Relaxed structures from a DFT study of the reaction Si3H8(g) + H* → SiH3* + Si2H6(g) (exchange with a surface group; the molecule's Si atom gives one of its own H atoms to the leaving group, and takes the surface's) at a surface Si atom on H-covered Si(001)-2×1, strained by +1.5% in its plane

They can include metastable forms and reference structures, such as a clean host or a free molecule. Learned potentials proposed many of the starting structures, and made any amorphous part.

A slab (H56Si115), relaxed in r2SCAN+rVV10 with the first 64 atoms held:
171
Lattice="15.6054 0 0 0 15.6054 0 0 0 27.5" pbc="T T F"
H 1.951 0.807 6
H 5.852 0.807 6
H 9.753 0.807 6
H 13.655 0.807 6
H 1.951 3.094 6
H 5.852 3.094 6
H 9.753 3.094 6
H 13.655 3.094 6
H 1.951 4.708 6
H 5.852 4.708 6
H 9.753 4.708 6
H 13.655 4.708 6
H 1.951 6.996 6
H 5.852 6.996 6
H 9.753 6.996 6
H 13.655 6.996 6
H 1.951 8.61 6
H 5.852 8.61 6
H 9.753 8.61 6
H 13.655 8.61 6
H 1.951 10.897 6
H 5.852 10.897 6
H 9.753 10.897 6
H 13.655 10.897 6
H 1.951 12.511 6
H 5.852 12.511 6
H 9.753 12.511 6
H 13.655 12.511 6
H 1.951 14.798 6
H 5.852 14.798 6
H 9.753 14.798 6
H 13.655 14.798 6
Si 1.951 1.951 6.955
Si 5.852 1.951 6.955
Si 9.753 1.951 6.955
Si 13.655 1.951 6.955
Si 1.951 5.852 6.955
Si 5.852 5.852 6.955
Si 9.753 5.852 6.955
Si 13.655 5.852 6.955
Si 1.951 9.753 6.955
Si 5.852 9.753 6.955
Si 9.753 9.753 6.955
Si 13.655 9.753 6.955
Si 1.951 13.655 6.955
Si 5.852 13.655 6.955
Si 9.753 13.655 6.955
Si 13.655 13.655 6.955
Si 0 1.951 8.3
Si 3.901 1.951 8.3
Si 7.803 1.951 8.3
Si 11.704 1.951 8.3
Si 0 5.852 8.3
Si 3.901 5.852 8.3
Si 7.803 5.852 8.3
Si 11.704 5.852 8.3
Si 0 9.753 8.3
Si 3.901 9.753 8.3
Si 7.803 9.753 8.3
Si 11.704 9.753 8.3
Si 0 13.655 8.3
Si 3.901 13.655 8.3
Si 7.803 13.655 8.3
Si 11.704 13.655 8.3
Si 3.934 0 9.642
Si 7.769 0 9.642
Si 11.738 0 9.642
Si 15.573 0 9.642
Si 3.935 3.901 9.643
Si 7.768 3.902 9.643
Si 11.737 3.9 9.64
Si 15.574 3.901 9.641
Si 3.935 7.803 9.643
Si 7.769 7.803 9.643
Si 11.737 7.803 9.642
Si 15.573 7.803 9.642
Si 3.935 11.704 9.643
Si 7.768 11.704 9.643
Si 11.736 11.704 9.641
Si 15.573 11.705 9.641
Si 1.951 0.001 10.897
Si 9.754 0.001 10.895
Si 1.951 3.901 10.896
Si 9.754 3.899 10.893
Si 1.951 7.803 10.899
Si 9.753 7.803 10.897
Si 1.951 11.705 10.896
Si 9.753 11.704 10.895
Si 5.851 0.001 11.074
Si 13.655 0 11.073
Si 5.851 3.903 11.077
Si 13.655 3.898 11.069
Si 5.852 7.803 11.077
Si 13.655 7.803 11.072
Si 5.851 11.702 11.077
Si 13.655 11.707 11.069
Si 1.951 1.951 12.194
Si 9.753 1.951 12.193
Si 9.755 5.849 12.19
Si 1.952 5.851 12.194
Si 1.951 9.755 12.194
Si 9.753 9.755 12.195
Si 1.951 13.655 12.193
Si 9.755 13.655 12.191
Si 5.852 1.951 12.466
Si 13.654 1.95 12.463
Si 13.655 5.847 12.455
Si 5.85 5.854 12.47
Si 5.851 9.751 12.472
Si 13.654 9.759 12.456
Si 5.85 13.655 12.464
Si 13.654 13.655 12.463
Si 0.119 1.951 13.681
Si 3.781 1.952 13.684
Si 7.923 1.951 13.683
Si 11.585 1.95 13.681
Si 0.114 5.847 13.674
Si 7.925 5.847 13.679
Si 11.591 5.846 13.673
Si 3.779 5.852 13.691
Si 0.114 9.759 13.675
Si 3.779 9.755 13.69
Si 7.923 9.754 13.688
Si 11.59 9.759 13.676
Si 0.118 13.655 13.681
Si 3.781 13.655 13.683
Si 7.923 13.657 13.676
Si 11.585 13.655 13.681
Si 0.742 0 14.878
Si 3.157 0 14.879
Si 8.546 -0.001 14.878
Si 10.961 0 14.878
Si 0.74 3.902 14.879
Si 3.155 3.901 14.885
Si 8.549 3.901 14.882
Si 10.964 3.901 14.878
Si 0.719 7.803 14.866
Si 3.127 7.804 14.869
Si 8.578 7.796 14.856
Si 10.985 7.802 14.866
Si 0.739 11.705 14.878
Si 3.155 11.707 14.884
Si 8.547 11.709 14.875
Si 10.962 11.705 14.881
H 5.856 6.174 16.211
H 5.908 9.579 16.16
H 0.227 0 16.28
H 3.67 0 16.282
H 11.475 0 16.281
H 0.222 3.903 16.28
H 3.666 3.898 16.288
H 8.035 3.902 16.284
H 11.48 3.904 16.279
H 0.211 7.803 16.27
H 3.594 7.808 16.289
H 8.107 7.776 16.272
H 11.486 7.801 16.273
H 0.222 11.703 16.279
H 3.665 11.712 16.287
H 8.024 11.732 16.273
H 11.475 11.704 16.284
H 8.032 15.601 16.28
Si 5.898 6.729 17.592
Si 5.934 9.08 17.566
H 9.061 9.627 17.935
H 4.711 9.6 18.239
H 4.702 6.239 18.327
H 7.113 6.198 18.263
Si 7.813 9.912 18.69
H 7.712 11.378 18.904
H 7.907 9.249 20.018

A slab (H56Si115), relaxed in r2SCAN+rVV10 with the first 64 atoms held:
171
Lattice="15.6054 0 0 0 15.6054 0 0 0 27.5" pbc="T T F"
H 1.951 0.807 6
H 5.852 0.807 6
H 9.753 0.807 6
H 13.655 0.807 6
H 1.951 3.094 6
H 5.852 3.094 6
H 9.753 3.094 6
H 13.655 3.094 6
H 1.951 4.708 6
H 5.852 4.708 6
H 9.753 4.708 6
H 13.655 4.708 6
H 1.951 6.996 6
H 5.852 6.996 6
H 9.753 6.996 6
H 13.655 6.996 6
H 1.951 8.61 6
H 5.852 8.61 6
H 9.753 8.61 6
H 13.655 8.61 6
H 1.951 10.897 6
H 5.852 10.897 6
H 9.753 10.897 6
H 13.655 10.897 6
H 1.951 12.511 6
H 5.852 12.511 6
H 9.753 12.511 6
H 13.655 12.511 6
H 1.951 14.798 6
H 5.852 14.798 6
H 9.753 14.798 6
H 13.655 14.798 6
Si 1.951 1.951 6.955
Si 5.852 1.951 6.955
Si 9.753 1.951 6.955
Si 13.655 1.951 6.955
Si 1.951 5.852 6.955
Si 5.852 5.852 6.955
Si 9.753 5.852 6.955
Si 13.655 5.852 6.955
Si 1.951 9.753 6.955
Si 5.852 9.753 6.955
Si 9.753 9.753 6.955
Si 13.655 9.753 6.955
Si 1.951 13.655 6.955
Si 5.852 13.655 6.955
Si 9.753 13.655 6.955
Si 13.655 13.655 6.955
Si 0 1.951 8.3
Si 3.901 1.951 8.3
Si 7.803 1.951 8.3
Si 11.704 1.951 8.3
Si 0 5.852 8.3
Si 3.901 5.852 8.3
Si 7.803 5.852 8.3
Si 11.704 5.852 8.3
Si 0 9.753 8.3
Si 3.901 9.753 8.3
Si 7.803 9.753 8.3
Si 11.704 9.753 8.3
Si 0 13.655 8.3
Si 3.901 13.655 8.3
Si 7.803 13.655 8.3
Si 11.704 13.655 8.3
Si 3.934 0 9.642
Si 7.769 -0.001 9.641
Si 11.737 -0.001 9.641
Si 15.573 -0.001 9.641
Si 3.935 3.902 9.644
Si 7.77 3.903 9.644
Si 11.736 3.902 9.642
Si 15.573 3.902 9.642
Si 3.935 7.802 9.644
Si 7.77 7.802 9.644
Si 11.736 7.802 9.643
Si 15.573 7.802 9.643
Si 3.935 11.704 9.642
Si 7.768 11.704 9.641
Si 11.737 11.705 9.641
Si 15.573 11.705 9.64
Si 1.95 0 10.895
Si 1.952 3.902 10.897
Si 9.753 3.903 10.899
Si 1.952 7.801 10.898
Si 9.753 7.8 10.899
Si 1.95 11.705 10.894
Si 9.752 11.705 10.893
Si 9.753 15.603 10.893
Si 5.851 0 11.073
Si 13.655 -0.001 11.071
Si 5.853 3.904 11.078
Si 13.654 3.901 11.072
Si 5.853 7.801 11.078
Si 13.654 7.802 11.073
Si 5.852 11.704 11.074
Si 13.655 11.707 11.069
Si 9.754 1.948 12.187
Si 1.95 1.95 12.191
Si 1.954 5.851 12.198
Si 9.754 5.852 12.204
Si 1.949 9.755 12.191
Si 9.752 9.756 12.188
Si 1.951 13.655 12.193
Si 9.753 13.655 12.192
Si 13.656 1.949 12.459
Si 5.851 1.951 12.463
Si 13.654 5.85 12.463
Si 5.854 5.853 12.477
Si 5.852 9.753 12.465
Si 13.655 9.757 12.455
Si 5.852 13.655 12.465
Si 13.655 13.655 12.462
Si 0.119 1.95 13.679
Si 3.781 1.95 13.679
Si 7.923 1.948 13.675
Si 11.586 1.946 13.672
Si 0.117 5.85 13.678
Si 3.782 5.852 13.695
Si 7.925 5.852 13.7
Si 11.589 5.851 13.689
Si 0.115 9.757 13.675
Si 3.779 9.756 13.679
Si 7.924 9.756 13.68
Si 11.587 9.759 13.669
Si 0.119 13.655 13.68
Si 3.781 13.655 13.682
Si 7.922 13.654 13.682
Si 11.585 13.655 13.68
Si 0.742 0 14.877
Si 3.157 0 14.878
Si 8.548 0.001 14.877
Si 10.963 0 14.875
Si 0.74 3.9 14.878
Si 3.155 3.896 14.881
Si 8.553 3.89 14.878
Si 10.969 3.89 14.878
Si 0.73 7.805 14.871
Si 3.141 7.809 14.874
Si 8.562 7.812 14.879
Si 10.977 7.814 14.874
Si 0.741 11.704 14.877
Si 3.156 11.704 14.879
Si 8.549 11.704 14.879
Si 10.964 11.703 14.876
H 5.906 5.949 16.228
H 0.228 0 16.28
H 3.671 0.002 16.28
H 8.034 0.004 16.279
H 11.478 0.004 16.277
H 0.226 3.899 16.28
H 3.664 3.878 16.284
H 8.033 3.863 16.278
H 11.494 3.865 16.275
H 0.219 7.806 16.274
H 3.629 7.831 16.284
H 8.058 7.836 16.286
H 11.505 7.839 16.27
H 0.226 11.702 16.279
H 3.67 11.703 16.281
H 8.036 11.701 16.282
H 11.48 11.7 16.277
H 9.844 5.816 17.048
Si 5.733 6.303 17.664
H 5.81 7.779 17.8
H 4.383 5.855 18.097
Si 9.528 6.076 18.477
H 9.614 7.541 18.71
H 7.321 3.827 18.868
Si 7.382 5.308 18.993
H 10.554 5.394 19.309
H 7.092 5.656 20.413

A slab (H56Si115), relaxed in r2SCAN+rVV10 with the first 64 atoms held:
171
Lattice="15.6054 0 0 0 15.6054 0 0 0 27.5" pbc="T T F"
H 1.951 0.807 6
H 5.852 0.807 6
H 9.753 0.807 6
H 13.655 0.807 6
H 1.951 3.094 6
H 5.852 3.094 6
H 9.753 3.094 6
H 13.655 3.094 6
H 1.951 4.708 6
H 5.852 4.708 6
H 9.753 4.708 6
H 13.655 4.708 6
H 1.951 6.996 6
H 5.852 6.996 6
H 9.753 6.996 6
H 13.655 6.996 6
H 1.951 8.61 6
H 5.852 8.61 6
H 9.753 8.61 6
H 13.655 8.61 6
H 1.951 10.897 6
H 5.852 10.897 6
H 9.753 10.897 6
H 13.655 10.897 6
H 1.951 12.511 6
H 5.852 12.511 6
H 9.753 12.511 6
H 13.655 12.511 6
H 1.951 14.798 6
H 5.852 14.798 6
H 9.753 14.798 6
H 13.655 14.798 6
Si 1.951 1.951 6.955
Si 5.852 1.951 6.955
Si 9.753 1.951 6.955
Si 13.655 1.951 6.955
Si 1.951 5.852 6.955
Si 5.852 5.852 6.955
Si 9.753 5.852 6.955
Si 13.655 5.852 6.955
Si 1.951 9.753 6.955
Si 5.852 9.753 6.955
Si 9.753 9.753 6.955
Si 13.655 9.753 6.955
Si 1.951 13.655 6.955
Si 5.852 13.655 6.955
Si 9.753 13.655 6.955
Si 13.655 13.655 6.955
Si 0 1.951 8.3
Si 3.901 1.951 8.3
Si 7.803 1.951 8.3
Si 11.704 1.951 8.3
Si 0 5.852 8.3
Si 3.901 5.852 8.3
Si 7.803 5.852 8.3
Si 11.704 5.852 8.3
Si 0 9.753 8.3
Si 3.901 9.753 8.3
Si 7.803 9.753 8.3
Si 11.704 9.753 8.3
Si 0 13.655 8.3
Si 3.901 13.655 8.3
Si 7.803 13.655 8.3
Si 11.704 13.655 8.3
Si 3.934 0 9.642
Si 7.769 0 9.642
Si 11.737 0 9.642
Si 15.572 0 9.642
Si 3.933 3.901 9.641
Si 7.768 3.901 9.64
Si 11.739 3.901 9.64
Si 15.573 3.901 9.641
Si 3.934 7.803 9.642
Si 7.77 7.803 9.642
Si 11.737 7.803 9.642
Si 15.572 7.803 9.642
Si 3.935 11.704 9.643
Si 7.771 11.704 9.645
Si 11.736 11.704 9.644
Si 15.571 11.704 9.644
Si 1.95 0 10.897
Si 9.753 -0.001 10.896
Si 1.951 3.901 10.896
Si 9.753 3.901 10.888
Si 1.951 7.803 10.896
Si 9.754 7.804 10.896
Si 1.951 11.704 10.897
Si 9.754 11.704 10.903
Si 5.852 0 11.074
Si 13.655 -0.001 11.074
Si 5.85 3.902 11.071
Si 13.657 3.901 11.071
Si 5.852 7.803 11.074
Si 13.655 7.803 11.074
Si 5.854 11.704 11.076
Si 13.653 11.704 11.077
Si 1.95 1.951 12.193
Si 9.753 1.954 12.185
Si 9.753 5.849 12.185
Si 1.951 5.852 12.193
Si 1.951 9.753 12.194
Si 9.754 9.751 12.2
Si 1.95 13.654 12.194
Si 9.754 13.657 12.2
Si 5.851 1.952 12.461
Si 13.656 1.952 12.461
Si 5.851 5.851 12.461
Si 13.656 5.851 12.46
Si 5.854 9.752 12.467
Si 13.653 9.752 12.468
Si 5.853 13.656 12.467
Si 13.653 13.656 12.468
Si 0.119 1.951 13.681
Si 3.782 1.951 13.68
Si 7.922 1.954 13.672
Si 11.584 1.955 13.671
Si 7.922 5.849 13.673
Si 11.584 5.848 13.671
Si 0.119 5.852 13.681
Si 3.782 5.852 13.681
Si 7.923 9.749 13.689
Si 11.585 9.749 13.692
Si 0.12 9.753 13.682
Si 3.782 9.753 13.682
Si 0.119 13.655 13.683
Si 3.782 13.655 13.682
Si 7.922 13.659 13.689
Si 11.585 13.66 13.692
Si 0.744 0.001 14.879
Si 3.158 0.001 14.878
Si 8.543 0.012 14.879
Si 10.961 0.014 14.879
Si 0.743 3.901 14.878
Si 3.158 3.901 14.878
Si 8.546 3.902 14.872
Si 10.961 3.902 14.872
Si 0.743 7.802 14.879
Si 3.158 7.802 14.879
Si 8.544 7.791 14.88
Si 10.962 7.789 14.879
Si 0.743 11.704 14.88
Si 3.158 11.704 14.88
Si 8.542 11.704 14.883
Si 10.961 11.704 14.884
H 0.231 0.002 16.282
H 3.672 0.002 16.281
H 8.017 0.033 16.276
H 11.488 0.045 16.276
H 0.23 3.901 16.28
H 3.672 3.902 16.28
H 8.032 3.901 16.275
H 11.476 3.902 16.273
H 0.23 7.801 16.281
H 3.671 7.802 16.281
H 8.018 7.77 16.277
H 11.49 7.759 16.275
H 0.229 11.703 16.283
H 3.672 11.704 16.282
H 8.009 11.704 16.279
H 11.494 11.705 16.279
H 9.731 9.719 17.031
H 9.732 13.68 17.023
Si 10.117 9.781 18.464
H 11.599 9.811 18.549
Si 10.089 13.639 18.464
H 11.569 13.643 18.58
H 9.622 8.549 19.13
H 9.553 14.866 19.11
H 7.73 11.692 19.281
Si 9.21 11.704 19.435
H 9.519 11.707 20.891

A slab (H50Si113), relaxed in r2SCAN+rVV10 with the first 64 atoms held:
163
Lattice="15.6054 0 0 0 15.6054 0 0 0 27.5" pbc="T T F"
H 1.951 0.807 6
H 5.852 0.807 6
H 9.753 0.807 6
H 13.655 0.807 6
H 1.951 3.094 6
H 5.852 3.094 6
H 9.753 3.094 6
H 13.655 3.094 6
H 1.951 4.708 6
H 5.852 4.708 6
H 9.753 4.708 6
H 13.655 4.708 6
H 1.951 6.996 6
H 5.852 6.996 6
H 9.753 6.996 6
H 13.655 6.996 6
H 1.951 8.61 6
H 5.852 8.61 6
H 9.753 8.61 6
H 13.655 8.61 6
H 1.951 10.897 6
H 5.852 10.897 6
H 9.753 10.897 6
H 13.655 10.897 6
H 1.951 12.511 6
H 5.852 12.511 6
H 9.753 12.511 6
H 13.655 12.511 6
H 1.951 14.798 6
H 5.852 14.798 6
H 9.753 14.798 6
H 13.655 14.798 6
Si 1.951 1.951 6.955
Si 5.852 1.951 6.955
Si 9.753 1.951 6.955
Si 13.655 1.951 6.955
Si 1.951 5.852 6.955
Si 5.852 5.852 6.955
Si 9.753 5.852 6.955
Si 13.655 5.852 6.955
Si 1.951 9.753 6.955
Si 5.852 9.753 6.955
Si 9.753 9.753 6.955
Si 13.655 9.753 6.955
Si 1.951 13.655 6.955
Si 5.852 13.655 6.955
Si 9.753 13.655 6.955
Si 13.655 13.655 6.955
Si 0 1.951 8.3
Si 3.901 1.951 8.3
Si 7.803 1.951 8.3
Si 11.704 1.951 8.3
Si 0 5.852 8.3
Si 3.901 5.852 8.3
Si 7.803 5.852 8.3
Si 11.704 5.852 8.3
Si 0 9.753 8.3
Si 3.901 9.753 8.3
Si 7.803 9.753 8.3
Si 11.704 9.753 8.3
Si 0 13.655 8.3
Si 3.901 13.655 8.3
Si 7.803 13.655 8.3
Si 11.704 13.655 8.3
Si 3.934 0 9.642
Si 7.77 0 9.642
Si 11.737 0 9.642
Si 15.572 0 9.643
Si 3.934 3.901 9.643
Si 7.769 3.901 9.642
Si 11.738 3.901 9.641
Si 15.572 3.901 9.642
Si 3.934 7.803 9.642
Si 7.769 7.803 9.642
Si 11.737 7.803 9.642
Si 15.572 7.803 9.643
Si 3.934 11.704 9.642
Si 7.77 11.704 9.642
Si 11.738 11.705 9.641
Si 15.573 11.704 9.642
Si 1.95 0 10.897
Si 9.753 0 10.896
Si 1.951 3.902 10.897
Si 9.754 3.9 10.894
Si 1.951 7.803 10.897
Si 9.753 7.803 10.897
Si 1.951 11.704 10.897
Si 9.755 11.706 10.894
Si 5.851 0 11.073
Si 13.654 0 11.074
Si 5.852 3.902 11.074
Si 13.655 3.901 11.073
Si 5.851 7.802 11.074
Si 13.654 7.803 11.074
Si 5.852 11.704 11.074
Si 13.655 11.705 11.073
Si 1.95 1.951 12.193
Si 9.753 1.951 12.193
Si 1.951 5.852 12.195
Si 9.754 5.85 12.191
Si 1.951 9.753 12.195
Si 9.754 9.756 12.19
Si 1.951 13.654 12.194
Si 9.753 13.655 12.193
Si 5.851 1.951 12.464
Si 13.654 1.951 12.465
Si 5.851 5.853 12.465
Si 13.654 5.851 12.463
Si 5.851 9.752 12.464
Si 13.654 9.755 12.464
Si 5.851 13.655 12.463
Si 13.654 13.654 12.465
Si 0.119 1.95 13.682
Si 3.781 1.951 13.682
Si 7.921 1.95 13.68
Si 11.584 1.951 13.683
Si 11.583 5.85 13.681
Si 0.118 5.851 13.681
Si 3.781 5.852 13.684
Si 7.924 5.852 13.676
Si 0.118 9.754 13.681
Si 3.782 9.752 13.684
Si 7.924 9.753 13.676
Si 11.583 9.757 13.68
Si 0.119 13.654 13.682
Si 3.782 13.655 13.682
Si 7.921 13.654 13.68
Si 11.583 13.655 13.682
Si 0.743 0 14.879
Si 3.158 0 14.879
Si 8.545 -0.001 14.878
Si 10.96 0 14.879
Si 0.742 3.901 14.879
Si 3.157 3.901 14.88
Si 8.543 3.901 14.878
Si 10.958 3.902 14.881
Si 0.739 7.802 14.877
Si 3.153 7.802 14.882
Si 8.542 7.803 14.883
Si 10.957 7.803 14.872
Si 0.744 11.704 14.88
Si 3.159 11.704 14.88
Si 8.542 11.703 14.879
Si 10.958 11.705 14.881
H 0.229 0 16.281
H 3.672 0 16.281
H 8.03 -0.002 16.28
H 11.472 -0.001 16.282
H 0.229 3.901 16.281
H 3.669 3.899 16.283
H 8.026 3.898 16.279
H 11.47 3.906 16.284
H 0.225 7.802 16.279
H 3.656 7.803 16.287
H 11.469 7.802 16.276
H 0.229 11.703 16.282
H 3.676 11.703 16.281
H 8.025 11.706 16.279
H 11.475 11.708 16.282
H 6.263 7.769 17.088
Si 7.749 7.83 17.08
H 8.281 6.67 17.84
H 8.176 9.08 17.761
